Relaxed surfaces of NaPt2Au3O6 (C2/m)

Miller indices refer to the conventional cell with roughly a = 5.4 Å, b = 9.4 Å, c = 6.5 Å, beta = 106.3°. A slab's termination, or an adsorbate's site, needn't be the most stable one. Unless it was free, the lattice is the bulk crystal's, which may come from another functional.

A (130) slab (12 Au, 4 Na, 24 O and 8 Pt atoms), relaxed in r2SCAN with the first 15 atoms held:
48
Lattice="6.4234 0 0 2.363 9.148 0 0 0 26.0889" pbc="T T F"
Pt 6.423 1.636 11.694
Na 7.211 4.685 11.694
Pt 7.999 7.734 11.693
O 2.845 9.033 12.623
O 1.213 2.834 12.814
O 2.058 6.1 12.814
Au 4.787 8.482 12.929
Au 3.212 2.453 13.044
Au 3.999 5.573 13.16
O 5.211 2.072 13.275
O 6.729 7.955 13.275
O 5.941 5.022 13.466
Na 5.636 0.222 14.395
Pt 6.423 3.271 14.395
Pt 7.211 6.321 14.396
O 2.093 2.653 7.644
O 2.954 5.99 7.642
O 5.911 2.006 8.045
Au 4.001 2.495 8
Au 4.792 5.349 8.018
O 6.767 4.816 8.134
Na 2.636 9.128 8.54
Pt 0.802 3.067 9.021
Pt 1.66 6.076 9.048
O 2.066 4.305 10.039
O 1.254 1.374 10.115
O 2.796 7.375 10.101
Au 4.797 6.996 10.373
Au 3.219 0.869 10.472
Au 3.992 3.841 10.453
O 5.936 3.274 10.649
O 6.772 6.557 10.605
O 5.185 0.318 10.713
O 1.24 4.593 15.366
Au 3.22 4.106 15.521
O 1.98 7.491 15.509
O 0.578 1.713 15.591
Au 3.958 7.009 15.677
O 5.15 3.583 15.936
O 5.951 6.603 15.956
Au 2.28 1.915 16.759
Pt 5.43 1.828 16.898
Pt 7.061 7.927 16.998
Na 6.379 4.876 17.385
O 5.938 0.112 17.746
O 3.849 2.107 17.934
Au 3.869 8.753 17.874
O 5.66 8.087 18.278

A (100) slab (12 Au, 4 Na, 24 O and 8 Pt atoms), relaxed in r2SCAN:
48
Lattice="6.4234 0 0 0 9.4751 0 0 0 23.906" pbc="T T F"
O 1.425 1.847 7.46
O 1.425 7.628 7.46
O 1.317 4.738 7.551
Na 0.182 0 7.705
Au 3.306 4.738 8.038
Au 3.298 1.846 8.103
Pt 0.169 3.19 8.07
Pt 0.169 6.285 8.07
Au 3.298 7.629 8.103
O 5.288 4.738 8.463
O 5.271 1.686 8.624
O 5.271 7.789 8.624
O 0.427 0 10.104
O 0.491 3.045 10.119
O 0.491 6.43 10.119
Au 2.426 0 10.568
Pt 5.65 1.568 10.626
Na 5.611 4.738 10.649
Pt 5.65 7.907 10.626
Au 2.435 3.022 10.706
Au 2.435 6.453 10.706
O 4.424 0 11.05
O 4.388 3.045 11.286
O 4.388 6.43 11.286
O 6.095 1.693 12.62
O 6.095 7.783 12.62
O 6.059 4.738 12.856
Au 1.626 1.716 13.2
Au 1.626 7.759 13.2
Na 4.873 0 13.257
Pt 4.834 3.17 13.28
Au 1.634 4.738 13.338
Pt 4.834 6.305 13.28
O 3.569 1.692 13.787
O 3.634 4.738 13.802
O 3.569 7.783 13.787
O 5.212 3.051 15.282
O 5.212 6.424 15.282
O 5.196 0 15.443
Pt 3.892 1.547 15.837
Au 0.762 2.891 15.803
Au 0.762 6.584 15.803
Pt 3.892 7.928 15.837
Au 0.754 0 15.868
Na 3.879 4.738 16.201
O 2.744 0 16.355
O 2.635 2.891 16.446
O 2.635 6.584 16.446

A (110) slab (18 Au, 6 Na, 36 O and 12 Pt atoms), relaxed in r2SCAN:
72
Lattice="7.8109 0 0 1.4583 8.895 0 0 0 28.5305" pbc="T T F"
Na 7.673 0.278 7.194
O 4.144 6.899 7.805
O 7.403 2.392 7.857
Au 1.107 3.491 8.513
Au 5.684 7.92 8.486
O 5.966 0.105 8.772
Pt 2.598 6.617 8.846
O 2.758 4.608 8.912
Pt 5.817 2.178 8.981
O 2.296 8.608 9.125
O 5.498 4.127 9.226
Au 2.431 0.939 9.564
Au 7.063 5.392 9.559
O 8.699 6.55 9.943
O 4.034 2.106 10.009
Pt 8.531 8.512 10.41
Pt 3.913 4.082 10.489
O 6.929 1.59 10.699
O 3.867 5.973 10.962
Au 0.745 2.641 11.296
Au 5.469 7.023 11.347
O 7.005 8.274 11.74
O 2.35 3.82 11.784
Na 5.081 1.504 11.9
Na 1.918 5.976 11.88
O 1.72 8.156 12.188
O 4.905 3.665 12.251
Au 1.86 0.38 12.792
Au 6.518 4.78 12.849
O 3.467 1.511 13.364
O 8.124 5.944 13.372
Pt 3.318 3.545 13.525
Pt 7.961 7.987 13.493
O 6.26 1.088 13.82
O 3.066 5.546 13.852
Au 7.86 2.312 14.265
Au 4.684 6.759 14.265
O 1.65 3.535 14.71
O 6.302 7.973 14.679
Pt 4.592 1.078 15.005
Pt 1.407 5.532 15.037
O 4.443 3.112 15.167
O 1.244 7.574 15.159
Au 6.05 4.243 15.739
Au 2.851 8.739 15.682
O 3.005 0.958 16.279
O 7.648 5.362 16.342
Na 2.829 3.119 16.63
O 5.56 0.803 16.746
Na 7.45 7.543 16.651
O 2.364 5.244 16.791
Au 7.165 1.982 17.234
Au 3.899 6.496 17.184
O 5.501 7.545 17.569
O 0.981 3.033 17.831
Pt 3.998 0.542 18.041
Pt 0.837 5.007 18.12
O 3.876 2.518 18.522
O 8.48 6.968 18.588
Au 5.479 3.684 18.966
Au 2.305 8.127 18.972
O 2.412 0.497 19.304
O 7.072 4.91 19.405
Pt 2.094 2.445 19.549
O 5.152 0.015 19.619
Pt 6.771 6.901 19.685
O 1.944 4.518 19.758
Au 6.803 1.132 20.017
Au 3.685 5.598 20.044
O 0.507 2.232 20.674
O 5.225 6.619 20.726
Na 8.048 4.346 21.337

A (13-1) slab (12 Au, 4 Na, 24 O and 8 Pt atoms), relaxed in r2SCAN:
48
Lattice="7.122 0 0 2.9978 8.5007 0 0 0 23.9814" pbc="T T F"
O 5.04 1.009 7.469
O 2.516 6.243 7.464
O 3.844 3.668 7.607
Na 9.963 8.424 7.726
Au 7.88 5.492 7.976
Au 3.462 0.003 8.139
Pt 5.556 2.766 8.102
Pt 4.214 5.571 8.096
Au 2.067 2.858 8.205
O 6.064 4.734 8.446
O 7.402 1.984 8.677
O 4.743 7.502 8.672
O 3.884 5.538 10.134
O 5.324 2.54 10.156
O 9.693 8.3 10.156
Au 3.535 1.69 10.643
Na 5.831 4.638 10.633
Pt 7.093 1.736 10.676
Au 2.193 4.574 10.731
Pt 4.341 7.422 10.67
Au 7.921 7.504 10.765
O 1.735 0.855 11.142
O 7.616 3.606 11.321
O 6.136 6.684 11.319
O 6.628 1.675 12.661
O 3.983 7.098 12.662
O 5.387 4.425 12.84
Au 9.321 6.277 13.217
Na 1.291 0.643 13.349
Au 4.929 0.706 13.25
Pt 7.151 3.545 13.306
Au 3.587 3.591 13.338
Pt 5.779 6.359 13.312
O 1.798 2.74 13.825
O 7.549 5.482 13.826
O 6.235 8.243 13.847
O 6.842 3.297 15.304
O 5.376 6.279 15.31
O 1.058 0.547 15.536
Au 5.055 2.423 15.776
Au 3.66 5.277 15.842
Pt 1.566 2.515 15.88
Pt 5.906 8.21 15.885
Au 9.361 8.289 16.005
Na 7.278 5.357 16.256
O 3.278 1.612 16.375
O 2.082 4.271 16.512
O 7.603 7.538 16.517
